Relaxed structures from a DFT study of gaseous Sr(O2CH); name: (formato)strontium

They can include metastable forms and fragments. An ion may have rearranged or come apart. Learned potentials proposed many of the starting structures.

The neutral form of Sr(O2CH) (1 C, 1 H, 2 O and 1 Sr atoms, doublet), relaxed in ωB97X-D3(BJ):
5
pbc="F F F"
Sr 0.603 1.013 -1.847
O -0.657 0.867 0.229
C -0.157 -0.264 0.481
O 0.673 -0.842 -0.273
H -0.462 -0.774 1.41

The cation of Sr(O2CH) (1 C, 1 H, 2 O and 1 Sr atoms, charge +1, singlet), relaxed in ωB97X-D3(BJ):
5
pbc="F F F"
Sr 0.692 -0.078 -1.975
O 1.046 0.221 0.293
C -0.185 0.021 0.527
O -1.006 -0.224 -0.408
H -0.547 0.06 1.562

The anion of Sr(O2CH) (1 C, 1 H, 2 O and 1 Sr atoms, charge -1, singlet), relaxed in ωB97X-D3(BJ):
5
pbc="F F F"
Sr 0.649 1.045 -1.923
O -0.666 0.859 0.246
C -0.166 -0.267 0.492
O 0.667 -0.86 -0.24
H -0.484 -0.778 1.426
